Relaxed structures: Cmce Ga(111) on Pa-3 CuS2(100)

5 cells of Ga(111) on 4 of CuS2(100), with [31-4] along [010]; the film is strained by +5.0% and −2.5% in the plane and −0.8% along its normal. The learned potential PET-MAD placed the film on the substrate, for up to three pairs of terminations. DFT then relaxed up to 6 Å on each side of the interface, with the rest of the substrate held and the rest of the film rigid, and the same atoms of each slab alone.

The interface (Cu32Ga80S64), relaxed in r2SCAN+rVV10:
176
Lattice="-11.5214 0 0 -5.7607 -11.5214 0 0 0 35.84" pbc="T T F"
S -12.137 -10.789 7.086
S -6.376 -10.789 7.086
S -13.789 -7.908 7.088
S -8.028 -7.908 7.088
S -12.137 -5.029 7.086
S -6.376 -5.029 7.086
S -8.028 -2.148 7.088
S -2.267 -2.148 7.088
Cu -14.299 -11.454 7.881
Cu -8.539 -11.454 7.881
Cu -11.633 -8.575 7.88
Cu -5.872 -8.575 7.88
Cu -14.299 -5.694 7.881
Cu -8.539 -5.694 7.881
Cu -11.633 -2.814 7.88
Cu -5.872 -2.814 7.88
S -15.001 -9.153 8.153
S -9.241 -9.153 8.153
S -10.926 -6.273 8.154
S -5.165 -6.273 8.154
S -9.241 -3.392 8.153
S -3.48 -3.392 8.153
S -10.926 -0.512 8.154
S -5.165 -0.512 8.154
S -12.126 -9.248 10.061
S -6.365 -9.248 10.061
S -13.798 -6.366 10.062
S -8.037 -6.366 10.062
S -12.126 -3.487 10.061
S -6.365 -3.487 10.061
S -8.037 -0.606 10.062
S -2.277 -0.606 10.062
Cu -14.43 -8.646 10.563
Cu -8.669 -8.646 10.563
Cu -11.496 -5.764 10.562
Cu -5.736 -5.764 10.562
Cu -8.669 -2.885 10.563
Cu -2.908 -2.885 10.563
Cu -11.496 -0.004 10.562
Cu -5.736 -0.004 10.562
S -14.989 -10.931 11.186
S -9.229 -10.931 11.186
S -10.933 -8.052 11.185
S -5.172 -8.052 11.185
S -9.229 -5.17 11.186
S -3.468 -5.17 11.186
S -10.933 -2.291 11.185
S -5.172 -2.291 11.185
S -6.32 -5.235 12.839
S -8.023 -8.107 12.912
S -12.114 -5.212 12.917
S -8.101 -2.235 12.938
S -12.1 -10.953 13.017
S -13.79 -8.068 12.994
S -2.235 -2.292 13.002
S -6.364 -10.938 13.088
Cu -14.407 -5.784 13.334
Cu -14.471 -11.499 13.381
Cu -5.715 -8.675 13.362
Cu -5.741 -2.911 13.445
Cu -2.89 -0.014 13.399
Cu -11.508 -8.696 13.492
Cu -8.632 -5.72 13.498
Cu -11.52 -2.895 13.599
S -10.942 -6.439 14.046
S -5.098 -6.436 13.962
S -3.46 -3.563 14.014
S -14.995 -9.296 14.116
S -9.211 -9.309 14.068
S -9.27 -3.405 14.14
S -5.084 -0.636 14.1
S -10.909 -0.622 14.25
S -6.269 -3.573 15.698
S -7.986 -6.205 15.756
Cu -8.66 -8.338 16.04
S -12.222 -3.901 15.997
S -11.889 -9.465 16.083
Cu -5.725 -5.896 16.129
Cu -14.134 -8.997 16.211
Cu -11.698 -6.081 16.179
Cu -2.939 -3.318 16.226
Cu -8.426 -2.894 16.246
Cu -5.79 -11.357 16.29
Cu -5.372 -0.126 16.328
S -1.913 -1.127 16.793
S -6.841 -9.392 16.888
S -5.027 -2.472 16.89
S -7.888 -0.756 16.919
S -10.672 -8.011 16.995
S -13.739 -6.894 16.972
S -15.189 -10.788 17.172
S -5.366 -7.948 17.153
S -3.684 -5.375 17.193
S -8.941 -4.975 17.162
S -9.203 -11.466 17.69
Ga -12.612 -3.101 18.128
S -10.494 -2.249 18.401
Ga -7.407 -4.873 19.035
Ga -7.675 -9.566 19.16
Ga -7.244 -0.368 19.228
Ga -13.26 -7.036 19.35
Ga -5.263 -3.321 19.256
Ga -10.043 -8.269 19.371
Ga -15.451 -10.318 19.561
Ga -5.125 -8.03 19.58
Ga -4.12 -5.715 19.592
Ga -3.871 -1.259 19.695
Ga -11.022 -10.487 20.004
Ga -10.954 -5.924 19.964
Ga -9.696 -3.794 19.954
Ga -7.511 -7.09 20.199
Ga -13.266 -4.521 20.171
Ga -10.788 -0.864 20.227
Ga -13.28 -9.287 20.402
Ga -7.49 -2.509 20.45
Ga -1.714 -0.142 20.527
Ga -3.954 -4.611 21.905
Ga -9.588 -7.029 21.97
Ga -15.402 -9.265 22.121
Ga -9.668 -2.413 22.141
Ga -3.926 -0.053 22.063
Ga -6.26 -8.13 22.352
Ga -11.978 -5.823 22.439
Ga -6.253 -3.545 22.439
Ga -12.085 -10.452 22.486
Ga -12.042 -1.32 22.554
Ga -13.239 -3.493 22.699
Ga -7.458 -10.305 22.817
Ga -7.41 -5.762 22.765
Ga -7.469 -1.138 22.843
Ga -13.215 -7.957 22.853
Ga -15.562 -11.484 23.33
Ga -9.807 -9.145 23.316
Ga -4.07 -6.795 23.256
Ga -4.031 -2.272 23.271
Ga -9.757 -4.597 23.356
Ga -12.036 -9.352 24.899
Ga -6.275 -7.048 24.899
Ga -12.036 -4.744 24.899
Ga -6.275 -2.439 24.899
Ga -0.514 -0.135 24.899
Ga -8.672 -10.517 25.323
Ga -14.433 -8.213 25.323
Ga -8.672 -5.909 25.323
Ga -2.912 -3.604 25.323
Ga -8.672 -1.3 25.323
Ga -15.591 -10.381 25.844
Ga -9.83 -8.076 25.844
Ga -4.07 -5.772 25.844
Ga -9.831 -3.468 25.844
Ga -4.07 -1.164 25.844
Ga -6.422 -9.247 26.113
Ga -12.183 -6.943 26.113
Ga -6.422 -4.638 26.113
Ga -12.183 -2.334 26.113
Ga -6.422 -0.03 26.113
Ga -8.568 -9.391 27.777
Ga -14.329 -7.087 27.777
Ga -8.568 -4.783 27.777
Ga -2.807 -2.478 27.777
Ga -8.568 -0.174 27.777
Ga -5.326 -10.452 28.402
Ga -11.086 -8.148 28.402
Ga -5.326 -5.844 28.402
Ga -11.086 -3.539 28.402
Ga -5.326 -1.235 28.402
Ga -12.113 -10.432 28.573
Ga -6.352 -8.127 28.573
Ga -12.113 -5.823 28.573
Ga -6.352 -3.519 28.573
Ga -12.113 -1.215 28.573
Ga -14.569 -9.341 28.8
Ga -8.809 -7.037 28.8
Ga -3.048 -4.732 28.8
Ga -8.809 -2.428 28.8
Ga -3.048 -0.124 28.8

The strained slab of Cmce Ga(111) alone (Ga80), relaxed in r2SCAN+rVV10:
80
Lattice="-11.5214 0 0 -5.7607 -11.5214 0 0 0 23.04" pbc="T T F"
Ga -13.133 -11.519 6.747
Ga -1.611 -2.297 6.747
Ga -7.375 -9.216 6.766
Ga -13.132 -6.913 6.788
Ga -7.369 -4.606 6.771
Ga -15.526 -10.436 6.974
Ga -9.768 -8.13 6.976
Ga -4.01 -5.828 6.986
Ga -9.767 -3.522 6.981
Ga -4.005 -1.217 6.977
Ga -10.847 -10.409 7.162
Ga -5.087 -8.108 7.159
Ga -10.844 -5.8 7.161
Ga -5.083 -3.495 7.163
Ga -10.846 -1.192 7.16
Ga -7.514 -11.479 7.821
Ga -13.274 -9.183 7.824
Ga -7.515 -6.871 7.819
Ga -13.279 -4.557 7.811
Ga -7.516 -2.256 7.816
Ga -15.434 -9.345 9.432
Ga -9.674 -7.039 9.433
Ga -3.913 -4.733 9.437
Ga -9.673 -2.43 9.436
Ga -3.911 -0.127 9.434
Ga -12.028 -10.493 9.815
Ga -6.269 -8.187 9.812
Ga -12.032 -5.88 9.808
Ga -6.271 -3.577 9.811
Ga -12.029 -1.275 9.812
Ga -7.43 -10.371 10.28
Ga -13.19 -8.065 10.28
Ga -7.43 -5.762 10.28
Ga -13.191 -3.46 10.278
Ga -7.431 -1.154 10.279
Ga -15.551 -11.51 10.733
Ga -9.789 -9.205 10.732
Ga -4.029 -6.903 10.731
Ga -9.79 -4.599 10.731
Ga -4.029 -2.294 10.732
Ga -11.962 -9.361 12.342
Ga -6.201 -7.057 12.342
Ga -11.962 -4.753 12.342
Ga -6.201 -2.449 12.342
Ga -0.441 -0.144 12.342
Ga -8.598 -10.526 12.765
Ga -14.359 -8.222 12.765
Ga -8.598 -5.918 12.765
Ga -2.838 -3.613 12.765
Ga -8.598 -1.309 12.765
Ga -15.517 -10.39 13.286
Ga -9.757 -8.086 13.286
Ga -3.996 -5.781 13.286
Ga -9.757 -3.477 13.286
Ga -3.996 -1.173 13.286
Ga -6.348 -9.256 13.556
Ga -12.109 -6.952 13.556
Ga -6.348 -4.648 13.556
Ga -12.109 -2.343 13.556
Ga -6.348 -0.039 13.556
Ga -8.494 -9.4 15.219
Ga -14.255 -7.096 15.219
Ga -8.494 -4.792 15.219
Ga -2.734 -2.487 15.219
Ga -8.494 -0.183 15.219
Ga -5.252 -10.461 15.845
Ga -11.012 -8.157 15.845
Ga -5.252 -5.853 15.845
Ga -11.012 -3.548 15.845
Ga -5.252 -1.244 15.845
Ga -12.039 -10.441 16.015
Ga -6.278 -8.137 16.015
Ga -12.039 -5.832 16.015
Ga -6.278 -3.528 16.015
Ga -12.039 -1.224 16.015
Ga -14.496 -9.35 16.242
Ga -8.735 -7.046 16.242
Ga -2.974 -4.742 16.242
Ga -8.735 -2.437 16.242
Ga -2.974 -0.133 16.242
